Relaxed structures from a DFT study of the Si vacancy at the C core of the basal 90° Shockley partial in SiC (P63mc)

They can include metastable forms and reference structures, such as a clean host or a free molecule. Learned potentials proposed many of the starting structures, and made any amorphous part.

The defect in the dipole's cell (C448Si447, charge -2), relaxed in r2SCAN:
895
Lattice="19.5304 -20.1947 -1.4829 17.7455 20.1947 1.5496 0 0 12.3107" pbc="T T T"
Si 5.364 -2.22 -0.062
C 19.086 -17.972 -0.015
Si 20.885 -17.346 -0.007
C 20.969 -15.451 0.01
C 15.679 -15.427 -0.007
Si 17.454 -14.804 0.004
Si 22.764 -14.827 0.021
C 17.494 -12.911 0.02
C 22.806 -12.92 0.038
Si 15.732 -12.277 0.015
Si 21.036 -12.288 0.032
C 10.429 -10.402 0.016
C 15.736 -10.401 0.027
C 21.051 -10.393 0.043
Si 13.964 -9.777 0.023
Si 19.272 -9.764 0.038
C 8.657 -7.923 0.004
C 13.951 -7.906 0.032
Si 10.432 -7.329 0.022
Si 15.708 -7.268 0.041
C 10.44 -5.487 0.027
C 31.814 -5.328 0.033
Si 6.974 -4.774 -0.015
Si 12.174 -4.813 0.042
Si 28.184 -4.582 0.038
C 7.069 -2.876 -0.04
C 33.733 -2.819 0.004
C 28.173 -2.606 0.003
Si 10.471 -2.239 -0.02
Si 31.966 -2.156 -0.015
Si 26.382 -12.322 0.056
C 26.397 -10.401 0.059
Si 24.619 -9.751 0.055
C 19.257 -7.87 0.05
C 24.619 -7.834 0.065
C 29.974 -7.838 0.055
Si 21.027 -7.234 0.06
Si 26.403 -7.184 0.068
C 15.673 -5.398 0.054
C 20.981 -5.344 0.076
C 26.389 -5.261 0.079
Si 17.414 -4.738 0.068
Si 22.747 -4.695 0.088
C 12.168 -2.961 0.055
C 17.323 -2.852 0.084
C 22.636 -2.801 0.116
Si 15.53 -2.238 0.086
Si 20.807 -2.19 0.104
Si 26.231 -2.076 0.129
C 15.349 -0.36 0.081
C 20.591 -0.307 0.123
Si 13.504 0.201 0.148
Si 18.779 0.312 0.106
Si 24.049 0.372 0.187
C 25.845 -0.219 0.295
C 29.616 -0.197 1.305
C 2.912 -0.311 1.445
C 8.335 -0.297 1.422
Si 4.744 0.306 1.429
Si 31.404 0.383 1.432
Si 18.233 -17.336 1.525
C 18.317 -15.444 1.541
Si 14.825 -14.776 1.534
Si 13.087 -12.265 1.549
Si 7.789 -7.291 1.536
C 7.819 -5.423 1.521
Si 9.587 -4.807 1.535
C 4.451 -2.852 1.478
C 9.641 -2.939 1.512
C 30.999 -2.766 1.536
Si 2.721 -2.205 1.477
Si 7.978 -2.225 1.494
Si 34.668 -2.192 1.537
Si 29.21 -2.055 1.503
C 34.869 -0.296 1.502
Si 36.672 0.33 1.521
C 4.9 2.196 1.472
C 31.577 2.273 1.504
Si 6.735 2.777 1.491
Si 33.35 2.88 1.522
Si 28.16 3.026 1.526
C 6.791 4.685 1.518
C 28.172 4.874 1.54
Si 29.942 5.456 1.54
Si 10.427 10.419 1.548
C 15.801 12.296 1.535
C 21.115 12.3 1.541
Si 17.588 12.926 1.534
Si 22.891 12.922 1.541
Si 12.243 12.96 1.532
C 17.649 14.82 1.518
C 22.939 14.805 1.525
Si 14.101 15.475 1.511
Si 19.444 15.456 1.516
C 19.557 17.352 1.495
Si 17.812 17.993 1.49
C 23.637 -15.467 1.56
Si 20.1 -14.814 1.551
C 14.851 -12.895 1.551
C 20.145 -12.915 1.567
C 25.477 -12.942 1.591
Si 18.379 -12.286 1.562
Si 23.706 -12.295 1.581
C 13.086 -10.402 1.559
C 18.389 -10.399 1.574
C 23.723 -10.39 1.59
Si 11.313 -9.787 1.558
Si 16.615 -9.769 1.57
Si 21.942 -9.757 1.586
Si 27.291 -9.757 1.6
C 11.308 -7.927 1.562
C 16.598 -7.885 1.582
C 21.933 -7.854 1.597
C 27.298 -7.826 1.604
Si 13.066 -7.289 1.572
Si 18.359 -7.248 1.591
Si 23.711 -7.213 1.605
Si 29.082 -7.182 1.592
C 13.046 -5.429 1.586
C 18.313 -5.365 1.608
C 23.674 -5.313 1.622
C 29.096 -5.244 1.579
Si 14.786 -4.768 1.597
Si 20.066 -4.718 1.619
Si 30.927 -4.669 1.568
Si 25.452 -4.649 1.628
C 14.722 -2.91 1.616
C 19.957 -2.827 1.64
Si 12.947 -2.259 1.607
Si 18.145 -2.211 1.634
C 12.789 -0.478 1.625
C 17.944 -0.328 1.647
C 15.928 2.174 1.629
C 21.248 2.229 1.634
C 26.425 2.394 1.635
Si 12.193 2.534 1.626
Si 17.684 2.817 1.624
Si 22.982 2.881 1.638
C 12.167 4.546 1.595
C 17.603 4.711 1.602
C 22.917 4.767 1.606
Si 13.969 5.249 1.594
Si 8.606 5.267 1.567
Si 19.366 5.358 1.601
Si 24.658 5.442 1.593
C 8.623 7.207 1.558
C 13.966 7.187 1.575
C 19.333 7.255 1.581
C 24.642 7.314 1.575
C 29.949 7.324 1.557
Si 12.188 7.827 1.568
Si 17.547 7.865 1.576
Si 22.868 7.909 1.578
Si 28.177 7.936 1.559
C 12.201 9.753 1.552
C 17.548 9.761 1.559
C 22.862 9.783 1.564
Si 15.771 10.389 1.553
Si 21.094 10.41 1.558
Si 26.4 10.407 1.563
C 25.361 -2.748 1.664
Si 23.496 -2.157 1.66
C 23.227 -0.278 1.712
Si 16.111 0.276 1.651
Si 21.423 0.337 1.668
C 10.21 1.85 1.655
C 9.703 0.297 1.948
Si 26.622 0.549 1.877
Si 28.828 0.55 2.808
Si 6.971 -4.771 3.048
C 7.057 -2.894 3.01
Si 5.347 -2.221 3.014
C 10.22 -0.412 3.011
C 5.523 -0.332 2.973
C 32.23 -0.267 2.984
Si 2.054 0.321 2.994
Si 7.359 0.268 2.986
Si 34.028 0.344 3.035
C 2.215 2.214 3.014
C 29.001 2.397 3.044
Si 4.029 2.828 3.022
Si 30.759 2.945 3.05
C 16.893 17.358 3.032
C 19.086 -17.973 3.064
Si 20.884 -17.348 3.074
C 20.969 -15.452 3.089
C 15.68 -15.427 3.071
Si 17.454 -14.804 3.081
Si 22.763 -14.826 3.101
C 17.493 -12.911 3.097
C 22.807 -12.919 3.116
Si 15.731 -12.276 3.093
Si 21.036 -12.288 3.11
Si 26.381 -12.32 3.137
C 10.427 -10.4 3.092
C 15.735 -10.401 3.105
C 21.051 -10.393 3.121
C 26.396 -10.4 3.137
Si 13.963 -9.774 3.101
Si 19.272 -9.763 3.117
Si 24.619 -9.751 3.132
C 8.657 -7.916 3.077
C 13.949 -7.902 3.111
C 19.258 -7.869 3.129
C 24.619 -7.833 3.142
C 29.974 -7.837 3.133
Si 10.425 -7.302 3.09
Si 15.706 -7.264 3.124
Si 21.027 -7.233 3.138
Si 26.403 -7.184 3.145
C 10.421 -5.445 3.089
C 15.666 -5.393 3.142
C 31.815 -5.327 3.11
Si 12.162 -4.789 3.119
Si 17.406 -4.734 3.149
Si 28.184 -4.582 3.115
C 12.123 -2.93 3.138
C 33.734 -2.819 3.081
C 28.174 -2.606 3.08
Si 10.386 -2.277 3.072
Si 31.967 -2.156 3.062
C 7.57 2.158 3.059
C 34.193 2.235 3.06
C 9.486 4.609 3.121
C 14.908 4.668 3.137
C 20.27 4.737 3.143
C 25.541 4.84 3.133
C 30.804 4.818 3.075
Si 11.288 5.235 3.122
Si 5.912 5.336 3.061
Si 16.683 5.325 3.133
Si 22.023 5.388 3.14
Si 27.295 5.477 3.089
C 11.297 7.182 3.107
C 16.657 7.232 3.116
C 21.994 7.276 3.119
C 27.292 7.338 3.096
Si 9.523 7.841 3.098
Si 14.865 7.836 3.108
Si 20.215 7.886 3.116
Si 25.518 7.932 3.11
C 14.875 9.747 3.092
C 9.534 9.773 3.087
C 20.21 9.774 3.099
C 25.515 9.794 3.103
Si 13.1 10.393 3.088
Si 18.438 10.4 3.093
Si 23.746 10.416 3.098
C 13.126 12.312 3.073
C 18.465 12.298 3.076
C 23.759 12.295 3.083
Si 14.92 12.931 3.07
Si 20.244 12.929 3.076
C 14.978 14.831 3.053
C 20.303 14.817 3.058
Si 16.782 15.459 3.052
Si 22.089 15.451 3.057
C 20.981 -5.343 3.155
C 26.39 -5.261 3.157
Si 22.747 -4.695 3.166
C 17.305 -2.848 3.171
C 22.635 -2.801 3.194
Si 15.5 -2.231 3.164
Si 20.806 -2.19 3.183
Si 26.231 -2.076 3.206
C 15.279 -0.357 3.204
C 20.59 -0.306 3.202
Si 13.369 0.195 3.176
Si 18.776 0.313 3.186
C 13.197 2.1 3.173
C 18.603 2.207 3.165
C 23.865 2.264 3.183
Si 9.43 2.664 3.153
Si 14.973 2.764 3.155
Si 20.349 2.848 3.167
Si 25.565 2.978 3.171
Si 24.051 0.372 3.264
C 25.846 -0.219 3.373
C 29.617 -0.197 4.383
C 8.066 -0.438 4.47
C 2.88 -0.314 4.54
Si 4.694 0.3 4.532
Si 31.406 0.383 4.509
C 17.989 19.889 4.543
Si 18.232 -17.337 4.603
C 23.634 -15.463 4.643
C 18.316 -15.444 4.619
Si 14.825 -14.776 4.611
Si 20.099 -14.814 4.629
C 14.85 -12.894 4.628
C 20.144 -12.915 4.644
Si 13.086 -12.264 4.626
Si 18.378 -12.285 4.639
C 13.084 -10.4 4.636
Si 11.311 -9.783 4.629
Si 16.614 -9.768 4.648
C 11.303 -7.92 4.629
Si 7.783 -7.298 4.611
Si 13.06 -7.285 4.647
C 7.805 -5.437 4.595
Si 9.568 -4.815 4.628
Si 30.927 -4.669 4.646
C 9.598 -2.957 4.64
C 4.441 -2.861 4.557
C 31 -2.766 4.613
Si 7.899 -2.259 4.564
Si 2.712 -2.208 4.558
Si 34.668 -2.192 4.616
Si 29.211 -2.055 4.58
C 34.869 -0.297 4.58
Si 36.671 0.329 4.601
C 4.883 2.195 4.569
C 31.577 2.273 4.582
Si 6.715 2.793 4.592
Si 33.351 2.879 4.6
Si 28.16 3.026 4.603
C 6.784 4.697 4.611
C 28.172 4.874 4.618
Si 29.941 5.457 4.618
C 8.624 7.211 4.64
C 29.948 7.325 4.634
Si 12.191 7.832 4.643
Si 28.176 7.937 4.636
C 12.201 9.756 4.629
C 17.548 9.762 4.634
C 22.862 9.785 4.638
Si 10.427 10.42 4.625
Si 15.771 10.39 4.627
Si 21.094 10.41 4.634
Si 26.401 10.413 4.638
C 15.801 12.297 4.611
C 21.114 12.3 4.617
Si 17.588 12.926 4.611
Si 22.89 12.923 4.618
Si 12.243 12.96 4.609
C 17.649 14.82 4.594
C 22.937 14.802 4.599
Si 14.101 15.475 4.589
Si 19.443 15.456 4.592
C 19.555 17.352 4.57
Si 17.81 17.993 4.566
C 25.476 -12.938 4.674
Si 23.705 -12.294 4.66
C 18.388 -10.399 4.651
C 23.722 -10.388 4.668
Si 21.941 -9.756 4.663
Si 27.291 -9.755 4.678
C 16.597 -7.884 4.66
C 21.933 -7.853 4.675
C 27.298 -7.824 4.681
Si 18.359 -7.247 4.669
Si 23.711 -7.212 4.683
Si 29.082 -7.181 4.67
C 13.031 -5.421 4.663
C 18.311 -5.363 4.686
C 23.675 -5.313 4.699
C 29.097 -5.243 4.657
Si 14.764 -4.753 4.676
Si 20.065 -4.717 4.696
Si 25.453 -4.648 4.706
C 14.665 -2.872 4.7
C 19.953 -2.825 4.718
C 25.362 -2.747 4.742
Si 12.866 -2.258 4.701
Si 18.14 -2.206 4.709
Si 23.497 -2.157 4.737
C 17.939 -0.323 4.726
Si 16.105 0.286 4.721
Si 21.426 0.338 4.744
C 10.423 2.087 4.705
C 15.924 2.182 4.7
C 21.249 2.231 4.711
C 26.426 2.395 4.713
Si 12.251 2.708 4.693
Si 17.683 2.822 4.696
Si 22.983 2.881 4.715
C 12.208 4.632 4.672
C 17.603 4.715 4.677
C 22.918 4.768 4.683
Si 8.603 5.273 4.652
Si 13.992 5.292 4.669
Si 19.366 5.36 4.676
Si 24.658 5.443 4.67
C 13.978 7.211 4.653
C 19.333 7.256 4.657
C 24.641 7.314 4.652
Si 17.547 7.866 4.651
Si 22.868 7.91 4.653
C 12.522 -0.412 4.775
C 23.229 -0.278 4.789
Si 10.481 0.182 4.768
Si 26.623 0.549 4.954
Si 28.828 0.55 5.884
Si 7.342 0.235 5.965
C 19.083 -17.973 6.144
C 15.679 -15.427 6.148
Si 6.949 -4.813 6.126
C 7.016 -2.954 6.092
Si 5.33 -2.235 6.098
Si 31.967 -2.156 6.14
C 5.506 -0.341 6.073
C 32.23 -0.268 6.063
Si 2.043 0.321 6.086
Si 34.028 0.344 6.114
C 7.614 2.132 6.121
C 2.209 2.214 6.099
C 34.193 2.235 6.138
C 29.002 2.397 6.121
Si 4.022 2.832 6.108
Si 30.76 2.944 6.127
Si 5.91 5.342 6.146
Si 14.921 12.931 6.148
C 14.978 14.831 6.131
C 20.298 14.814 6.135
Si 22.084 15.443 6.134
Si 16.782 15.459 6.13
C 16.893 17.358 6.11
Si 20.879 -17.346 6.154
C 20.966 -15.45 6.169
Si 17.453 -14.804 6.159
Si 22.76 -14.823 6.18
C 17.493 -12.911 6.174
C 22.805 -12.918 6.195
Si 15.731 -12.277 6.17
Si 21.035 -12.287 6.187
Si 26.383 -12.319 6.216
C 10.428 -10.401 6.167
C 15.734 -10.401 6.182
C 21.051 -10.393 6.198
C 26.398 -10.399 6.215
Si 13.962 -9.775 6.177
Si 19.272 -9.763 6.194
Si 24.619 -9.751 6.21
C 8.652 -7.926 6.154
C 13.947 -7.901 6.185
C 19.258 -7.869 6.206
C 24.62 -7.833 6.22
C 29.974 -7.836 6.211
Si 10.423 -7.32 6.165
Si 15.703 -7.261 6.197
Si 21.028 -7.233 6.215
Si 26.403 -7.183 6.223
C 10.416 -5.472 6.171
C 15.66 -5.384 6.213
C 20.982 -5.343 6.231
C 26.39 -5.26 6.235
C 31.815 -5.327 6.188
Si 12.152 -4.805 6.206
Si 17.404 -4.731 6.223
Si 22.748 -4.695 6.243
Si 28.184 -4.582 6.193
C 12.097 -2.936 6.245
C 17.295 -2.843 6.243
C 33.735 -2.819 6.16
C 28.174 -2.606 6.158
Si 15.489 -2.226 6.236
C 13.219 2.146 6.243
C 18.604 2.211 6.239
Si 9.498 2.669 6.23
Si 14.996 2.789 6.232
Si 20.351 2.851 6.243
Si 25.565 2.978 6.249
C 9.502 4.614 6.207
C 14.92 4.689 6.214
C 20.271 4.739 6.22
C 25.541 4.841 6.21
C 30.804 4.818 6.152
Si 11.301 5.264 6.205
Si 16.693 5.336 6.211
Si 22.024 5.388 6.217
Si 27.295 5.477 6.167
C 11.3 7.198 6.187
C 16.663 7.239 6.194
C 21.994 7.277 6.195
C 27.292 7.337 6.173
Si 9.523 7.847 6.179
Si 14.873 7.85 6.187
Si 20.215 7.886 6.192
Si 25.518 7.932 6.185
C 9.533 9.776 6.166
C 14.878 9.756 6.17
C 20.209 9.772 6.175
C 25.514 9.793 6.177
Si 13.1 10.396 6.165
Si 18.437 10.399 6.17
Si 23.744 10.412 6.175
C 13.126 12.314 6.151
C 18.462 12.297 6.152
C 23.754 12.289 6.159
Si 20.242 12.926 6.152
C 22.637 -2.801 6.271
Si 10.337 -2.363 6.256
Si 20.808 -2.188 6.258
Si 26.232 -2.076 6.284
C 15.253 -0.347 6.263
C 20.594 -0.305 6.277
Si 13.386 0.246 6.271
Si 18.782 0.318 6.256
Si 24.052 0.372 6.341
C 23.866 2.264 6.26
C 25.847 -0.219 6.45
C 9.883 -0.554 6.568
C 8.28 -0.534 7.332
C 29.616 -0.197 7.46
C 4.435 -2.868 7.643
Si 7.899 -2.364 7.611
Si 2.711 -2.21 7.642
C 2.888 -0.314 7.629
Si 4.706 0.303 7.612
Si 31.405 0.383 7.586
C 4.899 2.196 7.644
Si 17.808 17.992 7.648
C 17.982 19.888 7.629
Si 18.229 -17.335 7.682
C 23.635 -15.463 7.718
C 18.315 -15.443 7.697
Si 14.825 -14.777 7.689
Si 20.097 -14.812 7.707
C 14.851 -12.895 7.706
C 20.143 -12.914 7.722
C 25.476 -12.94 7.749
Si 13.086 -12.266 7.703
Si 18.377 -12.285 7.717
Si 23.705 -12.294 7.737
C 13.085 -10.402 7.713
C 18.388 -10.399 7.728
C 23.723 -10.388 7.746
Si 11.312 -9.79 7.707
Si 16.614 -9.768 7.723
Si 21.942 -9.756 7.741
C 11.304 -7.929 7.708
C 16.597 -7.883 7.733
Si 7.773 -7.324 7.692
Si 13.062 -7.293 7.724
Si 18.359 -7.247 7.744
Si 29.082 -7.181 7.748
C 7.788 -5.474 7.677
C 13.035 -5.43 7.739
C 29.097 -5.243 7.735
Si 9.556 -4.897 7.724
Si 30.927 -4.669 7.724
C 30.999 -2.765 7.691
Si 34.668 -2.192 7.695
Si 29.21 -2.055 7.658
C 34.867 -0.297 7.661
Si 36.669 0.329 7.684
C 31.576 2.273 7.659
Si 6.745 2.781 7.652
Si 33.35 2.88 7.677
Si 28.16 3.026 7.681
C 6.795 4.688 7.686
C 28.172 4.874 7.695
Si 8.613 5.266 7.735
Si 14.007 5.307 7.749
Si 24.659 5.443 7.747
Si 29.941 5.456 7.695
C 8.627 7.208 7.721
C 13.984 7.221 7.73
C 19.336 7.258 7.735
C 24.642 7.314 7.729
C 29.949 7.325 7.711
Si 12.194 7.839 7.725
Si 17.551 7.87 7.73
Si 22.867 7.908 7.731
Si 28.177 7.936 7.712
C 12.202 9.76 7.708
C 17.549 9.764 7.712
C 22.86 9.781 7.715
Si 10.427 10.423 7.704
Si 15.772 10.392 7.707
Si 21.09 10.406 7.712
Si 26.399 10.406 7.714
C 15.801 12.298 7.69
C 21.107 12.292 7.695
Si 17.587 12.926 7.689
Si 22.881 12.909 7.695
Si 12.243 12.961 7.688
C 17.648 14.82 7.672
C 22.919 14.781 7.678
Si 14.102 15.475 7.667
Si 19.442 15.454 7.672
C 19.552 17.35 7.653
Si 27.292 -9.755 7.756
C 21.934 -7.853 7.752
C 27.299 -7.824 7.759
Si 23.712 -7.212 7.76
C 18.312 -5.363 7.758
C 23.675 -5.313 7.777
Si 14.768 -4.757 7.753
Si 20.066 -4.717 7.771
Si 25.453 -4.648 7.783
C 9.568 -3.077 7.761
C 14.676 -2.871 7.777
C 19.956 -2.825 7.791
C 25.362 -2.747 7.819
Si 12.886 -2.267 7.785
Si 18.145 -2.206 7.779
Si 23.498 -2.156 7.814
C 17.943 -0.322 7.789
Si 16.119 0.295 7.783
Si 21.429 0.339 7.819
C 10.495 2.078 7.805
C 15.934 2.19 7.774
C 21.249 2.231 7.787
C 26.425 2.395 7.79
Si 12.293 2.742 7.783
Si 17.692 2.827 7.774
Si 22.983 2.882 7.792
C 12.225 4.652 7.752
C 17.608 4.719 7.755
C 22.918 4.768 7.76
Si 19.37 5.362 7.754
C 12.591 -0.391 7.862
C 23.231 -0.277 7.865
Si 10.713 0.181 8.001
Si 26.623 0.549 8.033
Si 7.513 0.215 8.978
Si 28.828 0.55 8.963
C 5.62 -0.347 9.103
C 32.228 -0.267 9.141
C 19.083 -17.971 9.22
Si 20.881 -17.343 9.229
C 15.679 -15.427 9.226
C 20.967 -15.449 9.245
Si 17.453 -14.803 9.237
Si 15.731 -12.277 9.248
C 10.429 -10.403 9.247
C 8.652 -7.931 9.237
Si 6.955 -4.82 9.209
C 7.032 -2.949 9.176
C 33.733 -2.819 9.238
C 28.174 -2.606 9.236
Si 5.348 -2.237 9.167
Si 31.966 -2.156 9.218
Si 2.054 0.323 9.167
Si 34.025 0.345 9.192
C 7.663 2.111 9.171
C 2.213 2.216 9.175
C 34.191 2.236 9.216
C 29.001 2.397 9.199
Si 4.027 2.833 9.178
Si 30.759 2.944 9.205
C 30.804 4.818 9.23
Si 5.912 5.339 9.218
Si 27.295 5.476 9.244
C 9.534 9.776 9.244
Si 13.101 10.397 9.246
Si 18.436 10.399 9.25
C 13.127 12.314 9.23
C 18.461 12.296 9.231
C 23.745 12.275 9.238
Si 14.921 12.931 9.227
Si 20.24 12.923 9.231
C 14.978 14.831 9.21
C 20.295 14.811 9.215
Si 22.08 15.436 9.214
Si 16.782 15.459 9.209
C 16.893 17.358 9.191
Si 22.761 -14.823 9.255
C 17.493 -12.911 9.252
C 22.805 -12.918 9.271
Si 21.035 -12.287 9.265
Si 26.383 -12.321 9.291
C 15.736 -10.402 9.259
C 21.051 -10.393 9.276
C 26.398 -10.401 9.292
Si 13.964 -9.778 9.255
Si 19.272 -9.763 9.271
Si 24.619 -9.751 9.288
C 13.95 -7.906 9.262
C 19.258 -7.869 9.282
C 24.62 -7.833 9.298
C 29.974 -7.837 9.288
Si 10.428 -7.339 9.252
Si 15.706 -7.265 9.272
Si 21.028 -7.234 9.292
Si 26.403 -7.183 9.301
C 10.427 -5.498 9.262
C 15.668 -5.39 9.285
C 20.982 -5.343 9.307
C 26.39 -5.26 9.313
C 31.815 -5.327 9.266
Si 12.161 -4.821 9.281
Si 17.411 -4.735 9.299
Si 22.748 -4.695 9.32
Si 28.184 -4.582 9.271
C 12.114 -2.949 9.313
C 17.314 -2.846 9.314
C 22.637 -2.801 9.347
Si 10.344 -2.411 9.317
Si 15.519 -2.23 9.31
Si 20.809 -2.189 9.333
C 15.308 -0.349 9.325
C 20.597 -0.305 9.35
Si 18.788 0.317 9.329
C 13.244 2.146 9.326
C 18.606 2.211 9.317
C 23.865 2.264 9.338
Si 9.542 2.639 9.325
Si 15.012 2.795 9.316
Si 20.352 2.851 9.321
Si 25.564 2.978 9.327
C 9.517 4.596 9.292
C 14.927 4.692 9.292
C 20.271 4.739 9.299
C 25.541 4.84 9.288
Si 11.309 5.26 9.29
Si 16.698 5.339 9.292
Si 22.024 5.388 9.295
C 11.302 7.196 9.267
C 16.665 7.241 9.273
C 21.994 7.276 9.274
C 27.292 7.337 9.25
Si 9.525 7.846 9.257
Si 14.874 7.85 9.269
Si 20.215 7.885 9.272
Si 25.518 7.929 9.264
C 14.878 9.756 9.251
C 20.208 9.771 9.255
C 25.513 9.79 9.256
Si 23.74 10.403 9.253
Si 26.231 -2.076 9.362
Si 13.481 0.254 9.354
Si 24.051 0.372 9.42
C 25.846 -0.219 9.529
C 9.956 -0.579 9.635
C 8.381 -0.522 10.413
C 29.615 -0.197 10.538
C 4.454 -2.857 10.719
Si 7.942 -2.346 10.692
Si 2.724 -2.208 10.716
Si 29.21 -2.055 10.736
C 2.935 -0.313 10.693
C 34.866 -0.296 10.737
Si 4.78 0.301 10.669
Si 31.404 0.383 10.665
C 4.911 2.193 10.704
C 31.576 2.273 10.737
Si 6.748 2.772 10.705
C 6.797 4.682 10.749
Si 14.101 15.475 10.745
C 19.554 17.35 10.735
Si 17.81 17.992 10.728
C 17.989 19.889 10.71
Si 18.231 -17.335 10.758
C 23.637 -15.466 10.79
C 18.316 -15.443 10.774
Si 14.825 -14.777 10.767
Si 20.099 -14.813 10.784
C 14.852 -12.896 10.784
C 20.144 -12.914 10.8
C 25.477 -12.944 10.823
Si 13.087 -12.267 10.781
Si 18.378 -12.285 10.795
Si 23.705 -12.295 10.814
C 13.087 -10.404 10.792
C 18.389 -10.399 10.806
C 23.723 -10.39 10.823
Si 11.314 -9.793 10.789
Si 16.614 -9.77 10.801
Si 21.942 -9.757 10.819
Si 27.292 -9.757 10.833
C 11.309 -7.935 10.793
C 16.598 -7.886 10.811
C 21.933 -7.854 10.83
C 27.299 -7.825 10.837
Si 7.777 -7.313 10.773
Si 13.067 -7.298 10.803
Si 18.36 -7.248 10.822
Si 23.711 -7.213 10.838
Si 29.082 -7.182 10.826
C 7.797 -5.455 10.763
C 13.048 -5.437 10.813
C 18.315 -5.365 10.836
C 29.096 -5.244 10.812
Si 9.573 -4.888 10.807
Si 14.784 -4.77 10.829
Si 20.068 -4.718 10.849
Si 30.927 -4.669 10.801
C 9.599 -3.071 10.839
C 14.721 -2.891 10.843
C 30.998 -2.765 10.769
Si 12.953 -2.295 10.847
Si 34.667 -2.192 10.772
Si 36.667 0.331 10.759
Si 33.349 2.88 10.755
Si 28.16 3.026 10.759
C 12.218 4.622 10.831
C 17.607 4.717 10.836
C 22.917 4.767 10.839
C 28.172 4.874 10.773
Si 8.614 5.263 10.806
Si 14 5.291 10.829
Si 19.369 5.361 10.835
Si 24.658 5.442 10.826
Si 29.942 5.456 10.773
C 8.626 7.205 10.795
C 13.98 7.21 10.808
C 19.335 7.257 10.815
C 24.642 7.313 10.808
C 29.949 7.324 10.789
Si 12.193 7.832 10.805
Si 17.549 7.868 10.811
Si 22.867 7.906 10.811
Si 28.177 7.935 10.791
C 12.202 9.756 10.787
C 17.549 9.762 10.793
C 22.859 9.779 10.796
Si 10.428 10.421 10.782
Si 15.772 10.39 10.788
Si 21.091 10.405 10.791
Si 26.398 10.402 10.796
C 15.801 12.297 10.77
C 21.107 12.292 10.774
Si 17.587 12.925 10.768
Si 22.881 12.907 10.774
Si 12.243 12.96 10.766
C 17.648 14.819 10.752
C 22.923 14.782 10.758
Si 19.442 15.454 10.751
C 23.674 -5.313 10.855
Si 25.452 -4.648 10.861
C 19.961 -2.827 10.868
C 25.361 -2.747 10.897
Si 18.153 -2.209 10.859
Si 23.496 -2.157 10.893
C 12.73 -0.428 10.891
C 17.964 -0.326 10.863
C 23.227 -0.278 10.944
Si 16.149 0.289 10.864
Si 21.424 0.337 10.899
C 10.504 1.977 10.934
C 15.939 2.184 10.856
C 21.248 2.23 10.867
C 26.425 2.395 10.868
Si 12.293 2.695 10.879
Si 17.693 2.825 10.855
Si 22.982 2.881 10.871
Si 10.884 -0.041 11.115
Si 26.622 0.549 11.111
Si 28.827 0.55 12.041
Si 7.57 0.257 12.123
C 5.661 -0.335 12.195
C 32.228 -0.267 12.218
Si 2.062 0.323 12.227
C 7.628 2.141 12.232
C 2.218 2.216 12.244
Si 4.033 2.83 12.247
Si 34.025 0.345 12.269
C 34.192 2.236 12.294
C 29.001 2.397 12.277
Si 30.759 2.944 12.283
C 30.804 4.818 12.308
Si 5.914 5.333 12.289
Si 27.295 5.476 12.323
C 11.299 7.181 12.344
C 27.292 7.337 12.329
Si 9.525 7.841 12.332
Si 14.867 7.837 12.349
Si 25.518 7.929 12.343
C 14.876 9.748 12.33
C 9.535 9.773 12.32
C 20.21 9.772 12.334
C 25.514 9.79 12.337
Si 13.1 10.394 12.323
Si 18.438 10.399 12.328
Si 23.742 10.407 12.332
C 13.127 12.313 12.307
C 18.463 12.297 12.31
C 23.75 12.281 12.317
Si 14.921 12.931 12.305
Si 20.243 12.927 12.31
C 14.977 14.831 12.287
C 20.302 14.815 12.293
Si 22.089 15.444 12.292
Si 16.781 15.459 12.287
C 16.892 17.357 12.268
C 13.24 2.099 12.406
C 18.603 2.207 12.399
C 23.864 2.264 12.416
Si 9.48 2.633 12.381
Si 14.997 2.773 12.399
Si 20.35 2.848 12.401
Si 25.564 2.978 12.405
C 9.502 4.59 12.357
C 14.917 4.674 12.372
C 20.27 4.737 12.377
C 25.541 4.84 12.366
Si 11.295 5.233 12.366
Si 16.689 5.329 12.372
Si 22.024 5.387 12.374
C 16.66 7.234 12.351
C 21.994 7.275 12.354
Si 20.215 7.886 12.351
C 17.994 19.89 13.777
